Relaxed structures from a DFT study of B substituting for Si at the coincidence interface of B20 CoSi(001) with O-terminated α-quartz SiO2(0001)

They can include metastable forms and reference structures, such as a clean host or a free molecule. Learned potentials proposed many of the starting structures, and made any amorphous part.

A periodic cell (BCo81O84Si115), relaxed in r2SCAN with the first 53 atoms held:
281
Lattice="8.7644 0 0 -4.3822 17.5288 0 0.4487 0.4788 22.386" pbc="T T T"
Si 4.961 2.106 0.055
Si 5.24 7.024 0.192
Co 1.742 8.999 0.379
Si 0.798 11.449 0.407
Si 0.875 2.585 0.453
Si -3.545 15.672 0.505
Si 0.904 15.664 0.513
Co 1.72 0.313 0.612
Co 6.08 4.742 0.554
Co 1.71 4.808 0.555
Si 0.775 6.864 0.585
Co 6.117 9.206 0.722
Co 1.696 13.531 0.729
Co 6.09 0.322 0.773
Co -2.66 13.545 0.801
Si -0.496 4.602 1.247
Si 8.269 0.207 1.279
Si -0.508 8.976 1.32
Si 3.877 13.313 1.329
Si 3.868 0.141 1.441
Co 3.057 2.437 1.383
Si 3.843 4.599 1.356
Co -1.408 6.84 1.446
Co 3.075 6.915 1.446
Si 3.875 9.056 1.356
Co -1.292 11.284 1.366
Si -0.504 13.457 1.439
Co 7.423 2.461 1.516
Co 2.893 11.208 1.535
Co -1.381 15.606 1.588
Co 3.031 15.618 1.562
Si 5.923 9.866 20.24
Si 1.779 1.91 20.289
Si 1.935 6.838 20.293
Si 1.665 12.05 20.29
Si -2.712 14.77 20.303
Si 1.408 17.558 20.334
Si 5.902 5.007 20.362
O 5.599 11.293 20.96
O 2.257 5.487 21.055
O 2.32 0.68 21.152
O 5.605 1.396 21.216
O 0.958 2.953 21.24
O -2.026 13.551 21.185
O 5.63 6.295 21.336
O 5.339 15.816 21.296
O 1.158 16.252 21.252
O 1.503 8 21.426
O 6.083 8.739 21.401
O 1.635 10.843 21.438
O 1.351 13.187 21.415
O 6.093 3.86 21.544
Si -2.283 12.115 22.076
Co 0.834 1.57 2.682
Co 5.187 1.595 2.731
Si 1.706 3.802 2.692
Si 6.035 3.797 2.655
Co 0.837 5.945 2.713
Co 5.181 5.955 2.689
Si 1.689 8.2 2.698
Si 6.04 8.174 2.735
Co 0.756 10.286 2.698
Co 5.197 10.336 2.797
Si -2.733 12.511 2.782
Si 1.663 12.566 2.796
Co 0.807 14.724 2.843
Co 5.153 14.708 2.783
Si -2.722 16.945 2.78
Si 1.684 16.941 2.809
Si -1.332 5.954 3.53
Si 3.063 5.981 3.547
Si -1.354 10.354 3.55
Si 3.049 1.591 3.555
Si 7.438 1.595 3.564
Co -0.408 3.731 3.597
Co 3.93 3.72 3.605
Co -0.443 8.096 3.625
Co 3.939 8.12 3.647
Si 3.045 10.356 3.592
Si -1.35 14.731 3.646
Si 3.043 14.732 3.636
Co -0.456 12.482 3.678
Co 3.915 12.479 3.698
Co -0.452 16.871 3.699
Co 3.943 16.886 3.668
Co 1.731 0.28 4.927
Co 6.121 0.272 4.929
Si 0.868 2.405 4.949
Si 5.248 2.406 4.938
Co 1.754 4.638 4.879
Co 6.124 4.633 4.861
Si 0.882 6.781 4.937
Si 5.253 6.768 4.931
Co 1.738 9.032 4.896
Co 6.101 9.023 4.909
Si 0.862 11.164 4.971
Si 5.242 11.171 5.006
Co -2.654 13.409 4.952
Co 1.733 13.406 4.979
Si -3.54 15.559 5.006
Si 0.867 15.565 5.043
Si -0.5 4.599 5.735
Si 3.885 4.579 5.745
Si 3.847 0.216 5.827
Si 8.24 0.232 5.789
Co 3.003 2.429 5.831
Co 7.39 2.468 5.791
Co -1.377 6.816 5.777
Co 3.02 6.831 5.814
Si -0.525 8.978 5.751
Si 3.868 8.984 5.792
Co -1.377 11.211 5.838
Si -0.503 13.374 5.819
Si 3.854 13.358 5.842
Co 2.978 11.227 5.875
Co -1.393 15.63 5.866
Co 2.995 15.611 5.885
Co 0.784 1.537 7.106
Co 5.176 1.528 7.061
Si 1.693 3.737 7.124
Co 0.841 5.903 7.078
Co 5.208 5.901 7.074
Si 6.068 8.149 7.115
Co 0.831 10.241 7.072
Co 5.165 10.292 7.138
Co 5.146 14.685 7.129
Si 6.085 3.726 7.172
Si 1.715 8.134 7.154
Si -2.702 12.534 7.204
Co 0.851 14.696 7.162
Si -2.732 16.905 7.212
Si 1.667 12.509 7.324
Si 1.659 16.958 7.268
Si 7.36 1.553 7.945
Co 3.939 3.72 7.921
Si 3.061 5.945 7.944
Si -1.291 5.981 7.933
Co -0.437 8.083 7.938
Si -1.341 14.696 7.897
Co -0.412 3.753 7.968
Si 3.001 10.342 8.01
Si -1.22 10.422 8.042
Co -0.515 12.553 7.99
Co 3.857 16.956 7.968
Si 3.114 1.558 8.07
Co 3.923 8.082 8.077
Co 3.929 12.505 8.089
Si 3.038 14.718 8.068
Co -0.456 16.87 8.13
Co 6.188 4.689 9.215
Co 6.173 9.066 9.185
Co 1.617 0.232 9.256
Co 1.733 4.625 9.263
Si 5.326 6.782 9.338
Co -2.619 13.463 9.296
Si 0.858 6.804 9.427
Co 1.808 8.922 9.405
Co 0.768 11.112 9.424
Si 5.332 11.188 9.449
Si 0.807 2.37 9.506
Co 1.759 13.384 9.537
Co 1.856 16.049 9.463
Co 5.479 0.805 9.574
Co 4.669 15.498 9.631
B -2.199 15.811 9.706
Co 7.262 2.576 9.878
Si 4.048 4.641 9.925
Co -0.445 15.009 9.911
Si -0.462 9.113 9.993
Co 3.077 2.454 10.084
Co -1.295 6.987 10.125
Co 3.049 11.148 10.084
Si -0.475 4.711 10.153
Co 3.007 6.672 10.225
Si 4.063 9.064 10.167
Si 3.436 17.662 10.196
Si -0.683 12.675 10.326
Si 4.016 13.393 10.279
Si -0.867 17.5 10.461
Si 1.631 14.8 11.271
Si 5.683 2.067 11.381
Si 1.919 5.097 11.411
Si 1.602 10.001 11.386
O 4.062 8.076 11.585
O 3.882 17.689 11.806
O 0.228 4.935 11.882
O -1.118 12.222 11.877
O 4.138 12.822 11.862
O 4.255 2.679 11.996
O 7.156 6.799 11.983
O 0.144 15.003 12.024
O 0.111 9.943 12.15
O -1.102 17.245 12.105
O 2.56 14.751 12.621
O 6.538 1.88 12.781
O 2.55 4.489 12.778
O 2.466 9.714 12.768
Si -0.668 5.966 12.927
Si -0.562 11.181 12.986
Si 7.897 1.029 13.12
Si 3.604 8.609 13.075
Si -0.469 16.111 13.074
Si 3.657 13.684 13.154
Si 3.664 3.448 13.319
O 0.353 1.99 13.596
O 0.471 6.824 13.681
O 4.819 9.307 13.831
O 4.891 14.496 13.76
O -1.637 10.472 13.932
O 0.527 11.972 13.872
O 0.665 16.829 13.949
O 7.368 4.98 13.972
O 3.011 7.405 13.969
O 4.809 4.267 14.07
O -1.447 15.312 14.069
O 2.928 2.365 14.241
O 3.028 12.718 14.278
O 3.163 17.579 14.354
Si 1.438 2.056 14.807
Si 1.636 7.064 14.767
Si 6.036 9.681 14.807
Si -2.694 14.634 14.836
Si 6.142 4.571 14.934
Si 1.67 12.21 14.987
Si 1.791 17.112 15.065
O 1.482 0.624 15.517
O 6.58 8.322 15.508
O -2.361 13.178 15.474
O 1.863 5.737 15.639
O 6.54 3.238 15.742
O 1.218 8.3 15.716
O 2.012 10.825 15.728
O 1.078 3.22 15.866
O 5.831 5.8 15.935
O 2.121 15.752 15.856
O 5.558 10.695 15.966
O -3.162 15.574 16.049
O 5.643 0.751 16.053
O 1.147 13.308 16.056
Si 6.117 7.231 16.624
Si 1.494 9.597 16.63
Si 5.903 12.134 16.614
Si 1.436 4.57 16.673
Si -3.057 17.051 16.678
Si 6.009 2.139 16.807
Si 1.512 14.662 16.875
O 4.739 7.72 17.315
O 0.111 10.019 17.35
O 4.535 12.617 17.321
O 4.694 2.717 17.531
O 0.096 4.98 17.474
O 0.18 15.267 17.548
O 4.338 17.259 17.508
O -1.718 17.15 17.574
O 2.687 4.402 17.674
O 7.283 7.076 17.737
O 2.63 9.281 17.723
O -1.67 11.96 17.705
O 7.194 1.887 17.868
O 2.628 14.332 17.996
Si 3.822 8.458 18.419
Si -0.63 10.957 18.431
Si 3.777 3.585 18.539
Si -0.541 6.017 18.536
Si 3.789 13.358 18.545
Si -0.658 16.318 18.46
Si 8.165 0.808 18.586
O 0.709 1.548 19.128
O 0.344 17.407 19.117
O 4.729 9.516 19.238
O 0.464 11.839 19.237
O 4.738 4.636 19.336
O 0.647 6.795 19.288
O 4.909 14.186 19.338
O 3.202 7.389 19.443
O -1.436 9.999 19.456
O 3.056 12.263 19.509
O -1.49 15.421 19.504
O 3.05 2.628 19.582
O 7.292 5.202 19.583
O 2.911 17.586 19.725

A periodic cell (BCo81O84Si115, net moment 24.1 μB), relaxed in r2SCAN with the first 53 atoms held:
281
Lattice="8.7644 0 0 -4.3822 17.5288 0 0.4487 0.4788 22.386" pbc="T T T"
Si 4.961 2.106 0.055
Si 5.24 7.024 0.192
Co 1.742 8.999 0.379
Si 0.798 11.449 0.407
Si 0.875 2.585 0.453
Si -3.545 15.672 0.505
Si 0.904 15.664 0.513
Co 1.72 0.313 0.612
Co 6.08 4.742 0.554
Co 1.71 4.808 0.555
Si 0.775 6.864 0.585
Co 6.117 9.206 0.722
Co 1.696 13.531 0.729
Co 6.09 0.322 0.773
Co -2.66 13.545 0.801
Si -0.496 4.602 1.247
Si 8.269 0.207 1.279
Si -0.508 8.976 1.32
Si 3.877 13.313 1.329
Si 3.868 0.141 1.441
Co 3.057 2.437 1.383
Si 3.843 4.599 1.356
Co -1.408 6.84 1.446
Co 3.075 6.915 1.446
Si 3.875 9.056 1.356
Co -1.292 11.284 1.366
Si -0.504 13.457 1.439
Co 7.423 2.461 1.516
Co 2.893 11.208 1.535
Co -1.381 15.606 1.588
Co 3.031 15.618 1.562
Si 5.923 9.866 20.24
Si 1.779 1.91 20.289
Si 1.935 6.838 20.293
Si 1.665 12.05 20.29
Si -2.712 14.77 20.303
Si 1.408 17.558 20.334
Si 5.902 5.007 20.362
O 5.599 11.293 20.96
O 2.257 5.487 21.055
O 2.32 0.68 21.152
O 5.605 1.396 21.216
O 0.958 2.953 21.24
O -2.026 13.551 21.185
O 5.63 6.295 21.336
O 5.339 15.816 21.296
O 1.158 16.252 21.252
O 1.503 8 21.426
O 6.083 8.739 21.401
O 1.635 10.843 21.438
O 1.351 13.187 21.415
O 6.093 3.86 21.544
Si -2.283 12.115 22.076
Co 0.815 1.565 2.692
Si 1.7 3.798 2.691
Si 6.029 3.768 2.682
Co 0.805 5.926 2.73
Co 5.169 5.913 2.717
Si 6.026 8.148 2.746
Si 1.686 8.172 2.707
Co 0.77 10.276 2.669
Co 5.18 1.57 2.756
Co 5.174 10.333 2.794
Si -2.737 12.51 2.771
Si 1.656 12.559 2.798
Co 5.148 14.702 2.803
Si -2.724 16.946 2.784
Si 1.677 16.924 2.805
Co 0.788 14.705 2.86
Si -1.341 5.958 3.535
Si -1.366 10.348 3.537
Si 3.032 1.584 3.561
Si 7.432 1.585 3.565
Co -0.424 3.712 3.638
Co 3.927 3.71 3.62
Si 3.041 5.968 3.553
Co -0.438 8.106 3.634
Co 3.927 8.101 3.647
Si 3.031 10.342 3.586
Si 3.034 14.729 3.624
Co -0.443 12.472 3.687
Co 3.906 12.482 3.715
Si -1.354 14.732 3.652
Co -0.441 16.865 3.718
Co 3.929 16.87 3.707
Co 1.726 0.268 4.939
Co 6.122 0.27 4.931
Co 1.734 4.635 4.884
Co 6.121 4.624 4.856
Si 0.857 6.769 4.949
Si 5.234 6.76 4.949
Co 1.718 9.046 4.894
Co 6.089 9.013 4.903
Co -2.676 13.425 4.934
Si 0.873 2.401 4.96
Si 5.221 2.404 4.958
Si 0.832 11.155 4.99
Si 5.239 11.161 4.992
Co 1.735 13.423 4.984
Si -3.521 15.561 5.027
Si 0.825 15.552 5.075
Si 8.244 0.233 5.817
Co 3.003 2.424 5.842
Co 7.349 2.47 5.795
Si -0.512 4.605 5.755
Si 3.862 4.576 5.764
Co -1.388 6.819 5.787
Co 2.989 6.823 5.814
Si -0.544 8.979 5.764
Si 3.851 8.956 5.787
Co -1.391 11.205 5.837
Si -0.54 13.367 5.842
Si 3.875 13.37 5.845
Si 3.83 0.182 5.851
Co 2.937 11.243 5.872
Co 2.963 15.63 5.897
Co -1.393 15.561 5.966
Co 0.764 1.549 7.11
Co 5.173 1.495 7.07
Si 1.683 3.741 7.137
Co 0.823 5.902 7.097
Co 5.179 5.888 7.082
Si 6.046 8.133 7.122
Co 0.819 10.232 7.092
Co 5.134 10.281 7.102
Si 6.073 3.728 7.217
Si 1.691 8.119 7.169
Si -2.712 12.542 7.162
Co 0.803 14.671 7.23
Co 5.2 14.717 7.183
Si -2.74 16.955 7.189
Si 1.648 16.948 7.322
Si 1.653 12.463 7.444
B -1.333 14.52 7.756
Si 7.36 1.558 7.947
Si 7.45 5.992 7.947
Co 3.921 3.714 7.97
Co -0.431 3.784 7.96
Si 3.03 5.945 7.953
Co -0.454 8.1 7.955
Si 3.002 10.299 7.973
Si -1.251 10.415 8.034
Co 3.945 12.466 7.995
Co -0.575 12.6 7.987
Si 3.031 14.7 7.975
Co 3.881 16.936 8.046
Si 3.129 1.584 8.062
Co 3.893 8.073 8.07
Co -0.518 16.742 8.219
Co 1.68 0.358 9.247
Co 6.135 9.064 9.18
Co 1.707 4.624 9.295
Co 6.163 4.719 9.252
Co -2.701 13.388 9.278
Si 5.305 6.82 9.352
Co 1.742 8.954 9.38
Si -2.357 15.637 9.393
Si 0.691 2.396 9.515
Si 0.82 6.814 9.458
Si 5.246 11.129 9.453
Co 0.684 11.185 9.495
Co 1.72 15.999 9.469
Co 5.574 0.755 9.624
Co 2.038 13.446 9.563
Co -0.288 14.486 9.563
Co 7.186 2.662 9.845
Co 4.206 15.283 9.826
Si 4.032 4.721 9.934
Si -0.51 9.114 10.027
Co 2.982 11.122 10.017
Co -1.327 6.991 10.14
Si 7.843 0.28 10.206
Co 3.003 2.472 10.221
Si -0.5 4.729 10.194
Co 2.967 6.696 10.238
Si 4.015 9.063 10.164
Si -1.062 12.359 10.367
Si 4.134 13.017 10.527
Si -0.795 17.632 10.48
Si 1.612 14.729 11.317
Si 5.734 2.134 11.4
Si 1.89 5.123 11.439
Si 1.632 10.052 11.438
O 4.027 8.074 11.579
O 3.884 17.698 11.816
O 0.203 4.954 11.914
O 4.281 2.789 11.963
O 7.106 6.794 12.013
O -1.318 12.088 11.981
O -1.107 17.056 12.011
O 0.162 14.828 12.101
O 0.158 9.968 12.228
O 4.39 12.918 12.16
O 2.62 14.804 12.605
O 6.504 1.855 12.829
O 2.536 4.527 12.811
O 2.499 9.719 12.807
Si -0.698 5.986 12.955
Si 7.873 1.011 13.145
Si 3.617 8.595 13.088
Si -0.583 11.145 13.075
Si -0.471 15.99 13.058
Si 3.656 3.481 13.323
Si 3.671 13.792 13.307
O 0.329 1.97 13.626
O 0.455 6.847 13.688
O 4.865 9.26 13.824
O 0.472 12.045 13.894
O 0.62 16.786 13.933
O 7.356 5 14.018
O 3.012 7.395 13.982
O 4.75 14.703 14.046
O 4.794 4.269 14.109
O -1.56 10.383 14.078
O -1.485 15.244 14.054
O 2.918 2.341 14.179
O 2.951 12.813 14.362
O 3.131 17.541 14.357
Si 1.449 2.028 14.805
Si 1.629 7.061 14.772
Si 6.035 9.621 14.861
Si -2.688 14.641 14.939
Si 6.136 4.55 14.968
Si 1.605 12.245 15.03
Si 1.748 17.078 15.051
O 1.507 0.584 15.5
O -2.414 13.125 15.456
O 1.836 5.721 15.629
O 6.561 8.255 15.55
O 6.541 3.192 15.729
O 1.226 8.29 15.734
O 1.961 10.835 15.718
O 2.081 15.717 15.843
O 1.119 3.185 15.88
O 5.606 0.721 16.041
O 5.812 5.739 16.01
O 5.513 10.644 15.999
O 1.062 13.295 16.138
O -2.947 15.549 16.235
Si 1.485 9.6 16.634
Si 5.871 12.095 16.621
Si 1.436 4.556 16.675
Si 6.096 7.181 16.673
Si -3.005 17.079 16.73
Si 5.988 2.105 16.798
Si 1.475 14.666 16.904
O 4.718 7.694 17.338
O 4.513 12.61 17.326
O 0.103 10.005 17.365
O 4.681 2.708 17.518
O 0.089 4.949 17.475
O 4.354 17.262 17.506
O 0.158 15.318 17.558
O 2.693 4.415 17.674
O 2.636 9.304 17.717
O -1.689 11.941 17.701
O -1.704 17.287 17.657
O 7.266 7.044 17.78
O 7.171 1.852 17.862
O 2.612 14.342 18.008
Si 3.815 8.47 18.425
Si -0.633 10.959 18.435
Si 3.779 3.586 18.534
Si -0.534 5.988 18.549
Si 3.78 13.365 18.549
Si -0.67 16.364 18.482
Si 8.161 0.798 18.589
O 0.692 1.557 19.138
O 0.351 17.435 19.127
O 4.734 9.53 19.229
O 0.465 11.851 19.228
O 4.751 4.635 19.32
O 0.663 6.775 19.27
O 4.907 14.187 19.337
O 3.199 7.413 19.459
O -1.429 10.007 19.473
O 3.057 12.268 19.516
O -1.503 15.443 19.503
O 3.045 2.636 19.58
O 7.313 5.179 19.614
O 2.915 17.571 19.729

A periodic cell (BCo81O84Si115, net moment 22 μB), relaxed in r2SCAN with the first 53 atoms held:
281
Lattice="8.7644 0 0 -4.3822 17.5288 0 0.4487 0.4788 22.386" pbc="T T T"
Si 4.961 2.106 0.055
Si 5.24 7.024 0.192
Co 1.742 8.999 0.379
Si 0.798 11.449 0.407
Si 0.875 2.585 0.453
Si -3.545 15.672 0.505
Si 0.904 15.664 0.513
Co 1.72 0.313 0.612
Co 6.08 4.742 0.554
Co 1.71 4.808 0.555
Si 0.775 6.864 0.585
Co 6.117 9.206 0.722
Co 1.696 13.531 0.729
Co 6.09 0.322 0.773
Co -2.66 13.545 0.801
Si -0.496 4.602 1.247
Si 8.269 0.207 1.279
Si -0.508 8.976 1.32
Si 3.877 13.313 1.329
Si 3.868 0.141 1.441
Co 3.057 2.437 1.383
Si 3.843 4.599 1.356
Co -1.408 6.84 1.446
Co 3.075 6.915 1.446
Si 3.875 9.056 1.356
Co -1.292 11.284 1.366
Si -0.504 13.457 1.439
Co 7.423 2.461 1.516
Co 2.893 11.208 1.535
Co -1.381 15.606 1.588
Co 3.031 15.618 1.562
Si 5.923 9.866 20.24
Si 1.779 1.91 20.289
Si 1.935 6.838 20.293
Si 1.665 12.05 20.29
Si -2.712 14.77 20.303
Si 1.408 17.558 20.334
Si 5.902 5.007 20.362
O 5.599 11.293 20.96
O 2.257 5.487 21.055
O 2.32 0.68 21.152
O 5.605 1.396 21.216
O 0.958 2.953 21.24
O -2.026 13.551 21.185
O 5.63 6.295 21.336
O 5.339 15.816 21.296
O 1.158 16.252 21.252
O 1.503 8 21.426
O 6.083 8.739 21.401
O 1.635 10.843 21.438
O 1.351 13.187 21.415
O 6.093 3.86 21.544
Si -2.283 12.115 22.076
Co 0.815 1.568 2.701
Si 1.702 3.799 2.697
Si 6.035 3.77 2.688
Co 0.807 5.923 2.733
Co 5.171 5.908 2.72
Si 6.028 8.145 2.745
Si 1.689 8.17 2.709
Co 0.772 10.273 2.667
Co 5.181 1.576 2.75
Co 5.179 10.331 2.791
Si -2.734 12.511 2.774
Si 1.659 12.558 2.796
Co 5.148 14.698 2.797
Si -2.72 16.949 2.779
Si 1.691 16.937 2.811
Co 0.791 14.714 2.85
Si -1.337 5.956 3.538
Si -1.362 10.345 3.535
Si 3.04 1.594 3.561
Si 7.437 1.584 3.572
Co -0.422 3.712 3.649
Co 3.932 3.711 3.633
Si 3.044 5.97 3.557
Co -0.433 8.102 3.637
Co 3.933 8.099 3.647
Si 3.038 10.34 3.584
Si -1.359 14.731 3.642
Si 3.039 14.736 3.63
Co -0.449 12.465 3.669
Co 3.913 12.478 3.707
Co -0.433 16.878 3.715
Co 3.949 16.889 3.683
Co 1.73 0.296 4.931
Co 6.121 0.294 4.949
Co 1.746 4.635 4.893
Co 6.133 4.621 4.864
Co 1.722 9.046 4.892
Co 6.102 9.013 4.897
Co -2.666 13.411 4.938
Si 0.88 2.418 4.978
Si 5.233 2.407 4.966
Si 0.861 6.765 4.961
Si 5.239 6.758 4.952
Si 0.838 11.157 4.983
Si 5.252 11.167 4.987
Co 1.73 13.394 4.954
Si -3.545 15.556 5.014
Si 0.852 15.56 5.061
Si 8.243 0.204 5.837
Co 7.365 2.472 5.823
Si -0.498 4.609 5.772
Si 3.871 4.578 5.78
Co -1.383 6.816 5.788
Co 2.994 6.815 5.816
Si -0.534 8.978 5.768
Si 3.863 8.958 5.779
Co -1.379 11.213 5.846
Si -0.505 13.358 5.808
Si 3.862 13.372 5.83
Co -1.404 15.633 5.841
Si 3.844 0.212 5.856
Co 3.005 2.438 5.866
Co 2.949 11.236 5.864
Co 2.978 15.619 5.869
Co 0.779 1.543 7.101
Co 5.209 1.503 7.089
Co 0.849 5.891 7.115
Co 5.19 5.885 7.084
Si 6.063 8.136 7.114
Co 0.828 10.234 7.093
Co 5.155 10.294 7.101
Si 6.084 3.728 7.229
Si 1.715 3.755 7.218
Si 1.704 8.116 7.171
Si -2.726 12.527 7.191
Co 0.817 14.677 7.19
Co 5.153 14.705 7.158
Si -2.725 16.927 7.232
Si 1.661 16.932 7.333
Si 1.659 12.486 7.383
Si -1.393 14.642 7.819
Si 7.4 1.52 7.97
Co 3.936 3.717 7.998
Co -0.406 3.77 7.981
Si 3.029 5.944 7.972
Si 7.464 5.986 7.95
Co -0.434 8.083 7.958
Co 3.926 8.121 8.004
Si 3.012 10.295 7.965
Si -1.246 10.4 8.027
Co 3.919 12.468 8.002
Co -0.533 12.569 8.036
Si 2.983 14.694 7.955
Si 3.154 1.571 8.068
Co 3.894 16.917 8.097
Co -0.51 16.807 8.232
Co 6.144 9.062 9.17
Co 1.688 0.403 9.264
Co 6.16 4.72 9.252
Si 5.317 6.837 9.34
Co -2.725 13.396 9.35
Co 1.742 8.947 9.384
Co 1.707 4.604 9.52
Si 0.869 6.785 9.486
Co 0.668 11.142 9.517
Si 5.225 11.113 9.458
Co 1.754 16.011 9.466
Co 5.433 0.855 9.627
Si 0.685 2.404 9.557
Co 1.951 13.399 9.573
Si -2.562 15.723 9.634
Co 7.141 2.654 9.83
Co -0.253 14.542 9.772
Si 4.01 4.783 9.946
Co 4.076 15.08 9.852
Co 3.088 6.797 10.046
Si -0.508 9.092 10.025
Co 2.957 11.088 10.008
Co -1.302 6.971 10.143
Co 3.013 2.425 10.213
Si -0.521 4.724 10.191
Si 4.017 9.027 10.179
Si 3.242 17.698 10.197
Si -1.042 12.367 10.4
Si -0.841 17.612 10.518
Si 4.074 12.934 10.592
Si 1.669 14.777 11.315
Si 5.677 2.179 11.398
B 1.552 4.626 11.528
Si 1.606 10.04 11.453
O 4.119 8.155 11.646
O 3.785 17.704 11.775
O 4.251 2.9 11.934
O 0.152 4.808 11.917
O 7.15 6.744 11.992
O -1.32 12.081 12.006
O 0.187 14.858 12.078
O -1.138 17.053 12.06
O 4.328 12.81 12.222
O 0.144 9.95 12.261
O 2.377 4.546 12.616
O 2.628 14.779 12.637
O 6.44 1.87 12.826
O 2.488 9.748 12.817
Si -0.702 5.911 12.958
Si 7.809 1.016 13.118
Si 3.612 8.635 13.124
Si -0.592 11.133 13.101
Si -0.468 15.978 13.073
Si 3.54 3.59 13.242
Si 3.663 13.755 13.346
O 0.273 1.967 13.598
O 0.432 6.761 13.715
O 4.802 9.304 13.943
O 0.463 12.038 13.919
O 7.261 4.959 13.982
O 2.98 7.404 13.961
O 4.778 14.663 14.031
O 0.613 16.777 13.951
O 2.836 2.433 14.104
O 4.636 4.413 14.066
O -1.584 10.383 14.098
O -1.457 15.193 14.06
O 3.105 17.544 14.343
O 2.937 12.826 14.437
Si 1.402 2.047 14.768
Si 1.621 7.035 14.768
Si 6.014 4.567 14.924
Si 6.031 9.627 14.915
Si -2.675 14.625 14.945
Si 1.585 12.231 15.066
Si 1.746 17.056 15.064
O 1.528 0.604 15.462
O -2.402 13.122 15.492
O 6.374 3.175 15.645
O 1.869 5.699 15.626
O 6.568 8.245 15.56
O 1.204 8.261 15.736
O 1.945 10.81 15.727
O 2.088 15.683 15.832
O 1.068 3.185 15.865
O 5.779 5.738 16.006
O 5.602 0.677 16.078
O 5.553 10.636 16.08
O 1.035 13.272 16.182
O -2.95 15.571 16.209
Si 1.462 9.573 16.637
Si 1.43 4.543 16.669
Si 6.084 7.174 16.676
Si 5.881 12.105 16.664
Si -3 17.103 16.699
Si 5.957 2.096 16.781
Si 1.466 14.657 16.913
O 4.708 7.7 17.336
O 4.509 12.621 17.337
O 0.08 9.998 17.361
O 0.09 4.957 17.468
O 0.155 15.337 17.55
O 4.356 17.301 17.467
O 4.67 2.671 17.552
O -1.707 17.3 17.642
O 2.683 4.378 17.668
O 2.613 9.286 17.725
O 7.196 1.901 17.798
O 7.247 7.028 17.788
O -1.686 11.971 17.752
O 2.6 14.345 18.025
Si 3.808 8.471 18.428
Si -0.633 10.956 18.444
Si 3.777 3.577 18.545
Si -0.68 16.375 18.476
Si 8.158 0.834 18.553
Si -0.536 5.984 18.551
Si 3.773 13.371 18.56
O 0.692 1.57 19.13
O 0.334 17.438 19.14
O 4.73 9.532 19.23
O 0.474 11.84 19.226
O 4.753 4.638 19.313
O 0.662 6.776 19.27
O 4.899 14.193 19.346
O 3.203 7.409 19.464
O -1.427 9.998 19.479
O 3.06 12.267 19.524
O -1.514 15.445 19.489
O 3.051 2.643 19.607
O 7.318 5.171 19.62
O 2.898 17.602 19.684
